Relaxed structures: Fm-3m BaO(100) on Aem2 Bi2TeO5(100)

3 cells of BaO(100) on 1 of Bi2TeO5(100), with [001] along [001]; the film is strained by −0.4% and −0.7% in the plane and +0.6% along its normal. The learned potential PET-MAD placed the film on the substrate, for up to three pairs of terminations. DFT then relaxed up to 6 Å on each side of the interface, with the rest of the substrate held and the rest of the film rigid, and the same atoms of each slab alone.

The interface (21 Ba, 16 Bi, 61 O and 8 Te atoms), relaxed in r2SCAN+rVV10:
106
Lattice="5.4944 0 0 2.7472 8.2197 0 0 0 53.76" pbc="T T F"
O 1.599 2.393 6.878
O 7.108 5.812 6.88
Bi 5.737 4.11 7.461
Te 2.973 1.324 7.574
Te 2.977 6.899 7.573
O 4.063 2.601 8.416
O 4.079 5.635 8.418
O 2.122 0.672 9.106
O 7.615 7.555 9.1
O 6.392 4.103 9.399
Bi 2.832 4.109 10.438
Bi 5.724 1.394 10.563
Bi 5.723 6.827 10.564
O 1.771 2.643 11.615
O 7.265 5.577 11.615
O 1.351 0 11.824
O 4.098 0 11.824
O 4.518 2.643 12.034
O 4.518 5.577 12.034
Bi 2.979 1.397 13.087
Bi 2.979 6.823 13.087
Bi 5.573 4.11 13.213
O 3.633 4.11 14.234
O 4.872 0.735 14.556
O 4.872 7.485 14.556
O 1.323 2.611 15.236
O 6.817 5.608 15.236
Te 5.772 1.31 16.08
Te 5.772 6.91 16.08
Bi 2.903 4.11 16.163
O 4.426 2.386 16.828
O 4.426 5.833 16.828
O 1.679 2.386 18.342
O 7.174 5.833 18.342
Bi 5.65 4.11 19.007
Te 3.025 1.31 19.09
Te 3.025 6.91 19.09
O 4.07 2.611 19.934
O 4.07 5.608 19.934
O 2.125 0.735 20.614
O 7.62 7.485 20.614
O 6.38 4.11 20.936
Bi 2.825 4.11 21.957
Bi 5.727 1.397 22.083
Bi 5.727 6.823 22.083
O 1.771 2.643 23.136
O 7.265 5.577 23.136
O 1.351 0 23.345
O 4.098 0 23.345
O 4.434 2.701 23.464
O 4.478 5.536 23.475
Bi 2.943 1.359 24.546
Bi 3.018 6.709 24.564
Bi 5.388 3.994 24.826
O 3.397 4.323 25.592
O 5.296 7.117 25.804
O 5.26 1.786 25.872
Bi 2.839 4.286 27.644
O 1.823 2.123 27.716
Te 5.53 7.235 27.666
Te 5.558 1.482 27.774
O 7.188 6.401 27.779
O 4.591 3.055 28.2
O 4.446 5.78 28.173
O 5.758 1.482 30.038
Ba 2.944 1.645 30.244
Ba 5.662 4.433 30.224
Ba 2.922 7.003 30.24
O 2.84 4.32 30.408
O 5.718 7.184 30.429
O 2.898 1.622 33.005
Ba 5.661 1.6 32.991
O 5.615 4.3 32.987
Ba 2.898 4.353 33.04
O 2.906 7.117 33.023
Ba 5.657 7.092 33.023
Ba 2.907 1.609 35.786
O 5.654 1.609 35.786
O 2.907 4.348 35.786
Ba 5.654 4.348 35.786
Ba 2.907 7.088 35.786
O 5.654 7.088 35.786
O 2.907 1.609 38.561
Ba 5.654 1.609 38.561
Ba 2.907 4.348 38.561
O 5.654 4.348 38.561
O 2.907 7.088 38.561
Ba 5.654 7.088 38.561
Ba 2.907 1.609 41.336
O 5.654 1.609 41.336
O 2.907 4.348 41.336
Ba 5.654 4.348 41.336
Ba 2.907 7.088 41.336
O 5.654 7.088 41.336
Ba 5.657 1.611 44.124
Ba 2.909 4.351 44.124
Ba 5.657 7.091 44.124
O 2.898 1.608 44.184
O 5.645 4.348 44.184
O 2.898 7.088 44.184
O 5.651 1.595 46.724
O 2.904 4.335 46.724
O 5.651 7.075 46.724
Ba 2.906 1.606 46.868
Ba 5.654 4.346 46.868
Ba 2.907 7.085 46.868

The strained slab of Fm-3m BaO(100) alone (21 Ba and 21 O atoms), relaxed in r2SCAN+rVV10:
42
Lattice="5.4944 0 0 2.7472 8.2197 0 0 0 30.24" pbc="T T F"
Ba 2.904 1.61 6.82
Ba 5.652 4.35 6.82
Ba 2.904 7.09 6.82
O 5.651 1.606 6.962
O 2.904 4.346 6.962
O 5.651 7.085 6.962
O 2.904 1.61 9.477
O 5.651 4.35 9.477
O 2.904 7.09 9.477
Ba 5.652 1.61 9.56
Ba 2.905 4.35 9.56
Ba 5.652 7.09 9.56
Ba 2.906 1.611 12.345
O 5.654 1.611 12.345
O 2.906 4.351 12.345
Ba 5.654 4.351 12.345
Ba 2.906 7.091 12.345
O 5.654 7.091 12.345
O 2.906 1.611 15.12
Ba 5.654 1.611 15.12
Ba 2.906 4.351 15.12
O 5.654 4.351 15.12
O 2.906 7.091 15.12
Ba 5.654 7.091 15.12
Ba 2.906 1.611 17.895
O 5.654 1.611 17.895
O 2.906 4.351 17.895
Ba 5.654 4.351 17.895
Ba 2.906 7.091 17.895
O 5.654 7.091 17.895
O 2.897 1.611 20.743
Ba 5.656 1.614 20.683
Ba 2.909 4.354 20.683
O 5.644 4.351 20.743
O 2.897 7.09 20.743
Ba 5.656 7.094 20.683
O 5.65 1.598 23.283
O 2.903 4.338 23.283
O 5.65 7.078 23.283
Ba 2.906 1.609 23.427
Ba 5.653 4.349 23.427
Ba 2.906 7.089 23.427
